Relaxed structures from a DFT study of Mo(C6H6)2 adsorbed on α-cristobalite SiO2(101) with 4.9 single silanols per nm²

They can include metastable forms and reference structures, such as a clean host or a free molecule. Learned potentials proposed many of the starting structures, and made any amorphous part.

A slab (12 C, 28 H, 1 Mo, 64 O and 32 Si atoms), relaxed in r2SCAN+rVV10 with the first 40 atoms held:
137
Lattice="12.8567 0 0 -2.0524 12.6918 0 0 0 29" pbc="T T F"
H 7.08 2.814 5
H 3.353 5.987 5
H -0.375 9.16 5
H 8.755 12.333 5
H 1.73 0.184 5.474
H 10.859 3.357 5.474
H 7.132 6.53 5.474
H 3.405 9.703 5.474
O 5.86 1.102 6.332
O 2.133 4.275 6.332
O 11.262 7.448 6.332
O 7.535 10.621 6.332
Si 6.589 2.542 6.355
Si 2.862 5.715 6.355
Si -0.866 8.888 6.355
Si 8.264 12.061 6.355
Si 2.254 0.294 6.843
O 9.267 0.518 6.773
Si 11.383 3.467 6.843
O 5.539 3.691 6.773
Si 7.656 6.64 6.843
O 1.812 6.864 6.773
Si 3.929 9.813 6.843
O 10.941 10.037 6.773
O 0 2.816 6.898
O 9.129 5.989 6.898
O 5.402 9.162 6.898
O 1.675 12.335 6.898
Si 5.232 0.017 7.345
O 2.383 1.84 7.29
Si 1.505 3.19 7.345
O 11.512 5.013 7.29
Si 10.634 6.363 7.345
O 7.785 8.186 7.29
Si 6.907 9.536 7.345
O 4.058 11.358 7.29
O 7.806 2.577 7.414
O 4.078 5.75 7.414
O 0.351 8.923 7.414
O 9.48 12.096 7.414
Si 1.649 8.069 7.838
Si 9.104 1.717 7.855
O 10.408 2.672 7.865
Si 5.377 4.892 7.855
O 6.68 5.847 7.864
O 2.955 9.017 7.865
Si 10.781 11.237 7.85
O -0.776 12.196 7.862
O 5.284 0.665 8.818
O 1.508 3.812 8.839
O 10.655 6.991 8.831
O 6.94 10.145 8.838
O 1.414 7.498 9.325
O 10.609 10.641 9.339
O 8.898 1.143 9.352
O 5.182 4.335 9.362
Si 4.607 0.4 10.248
O 9.189 5.319 10.23
O 1.768 11.677 10.197
O 0.054 2.185 10.3
Si 0.86 3.587 10.301
Si 9.983 6.733 10.272
O 5.492 8.506 10.302
Si 6.302 9.908 10.298
O 3.58 1.601 10.573
O 8.972 7.942 10.621
O 5.284 11.125 10.609
O -0.117 4.816 10.668
Si 1.936 7.715 10.834
Si 9.386 1.334 10.886
Si 5.652 4.522 10.902
Si 11.092 10.864 10.87
O 3.384 7.027 11.007
O 10.852 0.703 11.099
O 7.127 3.917 11.135
O -0.286 10.26 11.118
O 2.113 9.273 11.223
O -1.651 12.435 11.217
O 9.504 2.899 11.271
O 5.742 6.077 11.332
Si 1.261 10.641 11.341
O 5.752 0.404 11.39
Si 12.389 1.095 11.389
O 2.04 3.572 11.415
Si 8.679 4.28 11.37
O 11.125 6.721 11.414
Si 4.9 7.458 11.384
O 7.461 9.925 11.423
Si 3.36 2.696 11.742
O 8.335 0.562 11.847
O 4.618 3.706 11.845
Si -0.36 5.961 11.793
O 0.877 7.001 11.817
Si 8.792 9.067 11.782
O 10.048 10.087 11.82
Si 5.027 12.24 11.752
O 8.885 4.972 12.832
O 5.007 8.197 12.824
O 1.5 11.337 12.801
O 12.529 1.683 12.892
H 2.744 5.632 13.076
H 2.416 11.318 13.117
H 3.298 0.992 13.193
H 0.564 1.824 13.226
O 3.071 1.93 13.152
O 8.603 8.371 13.23
O 4.67 11.504 13.163
H 9.745 4.856 13.254
O -0.603 5.335 13.268
H 8.726 7.418 13.287
H 5.04 10.622 13.295
H 4.79 7.671 13.622
H 6.528 6 13.689
H 0.159 5.223 13.847
H 2.632 7.975 13.971
C 2.605 5.804 14.135
H 2.511 3.689 14.638
H 5.997 3.745 14.608
C 2.565 7.129 14.646
C 6.274 5.893 14.736
C 2.458 4.702 15.017
H 6.489 8.007 15.169
C 5.986 4.611 15.259
C 6.246 7.033 15.577
Mo 4.203 5.955 15.756
C 2.408 7.353 16.035
C 2.29 4.931 16.406
H 2.393 8.364 16.422
C 5.681 4.469 16.634
C 2.274 6.252 16.916
C 5.924 6.892 16.947
H 5.448 3.491 17.038
H 2.206 4.089 17.082
C 5.649 5.608 17.476
H 5.895 7.762 17.591
H 2.166 6.42 17.981
H 5.394 5.497 18.523

A slab (12 C, 28 H, 1 Mo, 64 O and 32 Si atoms), relaxed in r2SCAN+rVV10 with the first 40 atoms held:
137
Lattice="12.8567 0 0 -2.0524 12.6918 0 0 0 29" pbc="T T F"
H 7.08 2.814 5
H 3.353 5.987 5
H -0.375 9.16 5
H 8.755 12.333 5
H 1.73 0.184 5.474
H 10.859 3.357 5.474
H 7.132 6.53 5.474
H 3.405 9.703 5.474
O 5.86 1.102 6.332
O 2.133 4.275 6.332
O 11.262 7.448 6.332
O 7.535 10.621 6.332
Si 6.589 2.542 6.355
Si 2.862 5.715 6.355
Si -0.866 8.888 6.355
Si 8.264 12.061 6.355
Si 2.254 0.294 6.843
O 9.267 0.518 6.773
Si 11.383 3.467 6.843
O 5.539 3.691 6.773
Si 7.656 6.64 6.843
O 1.812 6.864 6.773
Si 3.929 9.813 6.843
O 10.941 10.037 6.773
O 0 2.816 6.898
O 9.129 5.989 6.898
O 5.402 9.162 6.898
O 1.675 12.335 6.898
Si 5.232 0.017 7.345
O 2.383 1.84 7.29
Si 1.505 3.19 7.345
O 11.512 5.013 7.29
Si 10.634 6.363 7.345
O 7.785 8.186 7.29
Si 6.907 9.536 7.345
O 4.058 11.358 7.29
O 7.806 2.577 7.414
O 4.078 5.75 7.414
O 0.351 8.923 7.414
O 9.48 12.096 7.414
Si 10.78 11.24 7.844
Si 9.101 1.717 7.852
O 10.408 2.669 7.866
Si 5.378 4.892 7.851
O 6.681 5.847 7.864
Si 1.652 8.065 7.852
O 2.953 9.021 7.863
O -0.774 12.194 7.865
O 5.248 0.656 8.827
O 1.55 3.813 8.831
O 10.621 6.986 8.84
O 6.965 10.186 8.815
O 8.881 1.133 9.344
O 5.184 4.322 9.348
O 10.583 10.654 9.333
O 1.469 7.491 9.351
O 5.556 8.466 10.197
Si 4.628 0.41 10.294
O 0.122 2.151 10.269
Si 0.915 3.563 10.288
O 9.316 5.268 10.336
Si 10.034 6.718 10.32
Si 6.312 9.895 10.253
O 1.809 11.676 10.288
O -0.097 4.774 10.623
O 5.258 11.069 10.592
O 3.614 1.606 10.667
O 8.976 7.873 10.73
Si -1.746 10.843 10.848
Si 9.412 1.28 10.865
Si 5.716 4.507 10.866
Si 1.992 7.686 10.872
O 10.893 0.647 10.997
O 7.177 3.849 11.035
O -0.277 10.213 11.036
O 3.471 7.071 11.063
Si 12.415 1.078 11.339
O 9.537 2.827 11.305
O 5.859 6.069 11.261
Si 5.014 7.439 11.333
O 2.112 9.248 11.265
O -1.634 12.401 11.263
O 5.827 0.416 11.381
O 2.073 3.569 11.413
Si 8.703 4.212 11.406
O 11.24 6.78 11.395
O 7.477 9.924 11.373
Si 1.248 10.609 11.374
Si 5.055 12.192 11.74
O 8.413 0.455 11.841
Si 3.418 2.751 11.805
O 4.677 3.758 11.844
Si -0.308 5.907 11.764
O 0.971 6.894 11.842
Si 8.798 9.079 11.792
O 10.081 10.058 11.81
O -0.257 1.776 12.793
O 5.2 8.162 12.789
O 8.757 4.807 12.91
O 1.319 11.242 12.868
H 8.647 11.944 13.061
O -0.625 5.201 13.194
H 9.586 5.163 13.246
H 6.056 8.023 13.213
H 4.875 10.487 13.161
O 4.726 11.442 13.15
H 2.193 11.452 13.217
O 3.29 2.116 13.288
H -0.243 4.328 13.333
O 8.548 8.447 13.269
H 2.571 1.495 13.426
H 12.177 1.36 13.574
H 10.551 2.943 13.932
H 8.715 9.039 14.011
H -1.882 11.904 14.022
C 8.803 11.747 14.114
H 6.683 11.523 14.528
C 10.114 11.738 14.662
C 7.682 11.491 14.944
C 10.582 2.642 14.972
H 8.453 2.255 15.069
H -0.127 2.931 15.191
C 9.386 2.254 15.618
C 11.81 2.633 15.681
Mo 10.882 0.535 15.853
C 10.305 11.489 16.043
C 7.878 11.224 16.323
H -1.553 11.492 16.461
C 9.186 11.23 16.872
C 9.419 1.863 16.979
C 11.844 2.239 17.039
H 7.023 11.048 16.964
H 8.507 1.551 17.473
H -0.074 2.229 17.579
C 10.645 1.857 17.689
H 9.327 11.049 17.931
H 10.669 1.542 18.725

A slab (12 C, 28 H, 1 Mo, 64 O and 32 Si atoms), relaxed in r2SCAN+rVV10 with the first 40 atoms held:
137
Lattice="12.8567 0 0 -2.0524 12.6918 0 0 0 29" pbc="T T F"
H 7.08 2.814 5
H 3.353 5.987 5
H -0.375 9.16 5
H 8.755 12.333 5
H 1.73 0.184 5.474
H 10.859 3.357 5.474
H 7.132 6.53 5.474
H 3.405 9.703 5.474
O 5.86 1.102 6.332
O 2.133 4.275 6.332
O 11.262 7.448 6.332
O 7.535 10.621 6.332
Si 6.589 2.542 6.355
Si 2.862 5.715 6.355
Si -0.866 8.888 6.355
Si 8.264 12.061 6.355
Si 2.254 0.294 6.843
O 9.267 0.518 6.773
Si 11.383 3.467 6.843
O 5.539 3.691 6.773
Si 7.656 6.64 6.843
O 1.812 6.864 6.773
Si 3.929 9.813 6.843
O 10.941 10.037 6.773
O 0 2.816 6.898
O 9.129 5.989 6.898
O 5.402 9.162 6.898
O 1.675 12.335 6.898
Si 5.232 0.017 7.345
O 2.383 1.84 7.29
Si 1.505 3.19 7.345
O 11.512 5.013 7.29
Si 10.634 6.363 7.345
O 7.785 8.186 7.29
Si 6.907 9.536 7.345
O 4.058 11.358 7.29
O 7.806 2.577 7.414
O 4.078 5.75 7.414
O 0.351 8.923 7.414
O 9.48 12.096 7.414
Si 10.777 11.236 7.849
Si 9.103 1.719 7.854
O 10.409 2.67 7.866
Si 5.379 4.894 7.852
O 6.682 5.848 7.863
Si 1.651 8.065 7.852
O 2.953 9.021 7.863
O -0.775 12.19 7.866
O 5.235 0.646 8.833
O 1.526 3.814 8.832
O 10.664 7.006 8.822
O 6.954 10.188 8.816
O 1.469 7.488 9.35
O 10.558 10.644 9.335
O 8.889 1.163 9.357
O 5.198 4.334 9.357
O 9.286 5.275 10.228
O 5.502 8.501 10.199
Si 6.282 9.919 10.25
Si 4.598 0.421 10.298
O 0.132 2.134 10.29
Si 0.895 3.565 10.294
Si 10.013 6.723 10.264
O 1.751 11.701 10.303
O -0.134 4.765 10.635
O 8.948 7.886 10.612
O 5.254 11.116 10.582
O 3.606 1.64 10.658
Si 9.397 1.322 10.887
Si 5.701 4.547 10.883
Si 1.96 7.702 10.879
Si 11.059 10.807 10.864
O 10.873 0.692 11.049
O -0.321 10.193 11.045
O 7.173 3.925 11.1
O 3.437 7.094 11.112
O 9.522 2.873 11.329
O 5.826 6.112 11.268
O 2.074 9.266 11.258
O -1.695 12.363 11.283
O 5.788 0.416 11.396
Si 12.413 1.072 11.369
O 2.062 3.606 11.407
Si 8.718 4.274 11.376
O 11.178 6.772 11.385
Si 4.979 7.482 11.353
O 7.442 9.926 11.378
Si 1.197 10.62 11.382
Si 8.738 9.027 11.746
Si 5.038 12.22 11.748
O 8.374 0.512 11.848
Si 3.402 2.779 11.802
Si -0.356 5.918 11.753
O 0.92 6.907 11.83
O 10.034 9.991 11.815
O 4.667 3.78 11.851
O -0.201 1.761 12.817
O 8.906 4.997 12.828
O 5.187 8.213 12.8
O 1.256 11.236 12.88
H 8.651 11.964 13.114
H 9.793 4.964 13.211
O -0.711 5.244 13.193
H 6.088 8.18 13.154
O 8.364 8.32 13.164
H 4.866 10.503 13.165
H 2.115 11.507 13.223
O 4.745 11.462 13.158
O 3.248 2.141 13.281
H 8.697 7.428 13.311
H 2.435 1.654 13.445
H -0.207 4.467 13.452
H 12.215 1.377 13.608
H 10.603 2.979 13.831
H -1.895 11.945 14.105
C 8.79 11.813 14.178
H 6.666 11.623 14.57
C 10.092 11.818 14.741
C 10.597 2.744 14.889
H 8.46 2.373 14.956
C 7.659 11.606 15.001
H -0.111 3.023 15.146
C 9.382 2.394 15.524
C 11.809 2.761 15.628
Mo 10.86 0.69 15.858
C 10.262 11.629 16.132
C 7.834 11.398 16.39
H -1.601 11.64 16.563
C 9.383 2.061 16.901
C 11.81 2.425 17.002
H 6.968 11.254 17.026
C 9.131 11.415 16.956
H 8.46 1.773 17.387
C 10.594 2.075 17.637
H -0.121 2.429 17.562
H 9.257 11.275 18.023
H 10.592 1.8 18.685

The free adsorbate (12 C, 12 H and 1 Mo atoms), relaxed in r2SCAN+rVV10:
25
pbc="F F F"
Mo 0 -0.001 0
C 1.528 -0.049 1.688
C 1.744 1.129 0.931
C 1.97 1.042 -0.465
C 1.979 -0.222 -1.103
C 1.762 -1.4 -0.346
C 1.536 -1.313 1.05
H 1.344 0.018 2.754
H 1.726 2.096 1.419
H 2.125 1.944 -1.045
H 2.141 -0.287 -2.172
H 1.758 -2.366 -0.837
H 1.36 -2.213 1.626
C -1.519 0.149 -1.69
C -1.727 -1.081 -1.018
C -1.961 -1.094 0.38
C -1.987 0.123 1.105
C -1.78 1.353 0.432
C -1.545 1.365 -0.965
H -1.329 0.157 -2.756
H -1.696 -2.012 -1.57
H -2.11 -2.035 0.896
H -2.156 0.113 2.175
H -1.789 2.282 0.988
H -1.375 2.305 -1.477
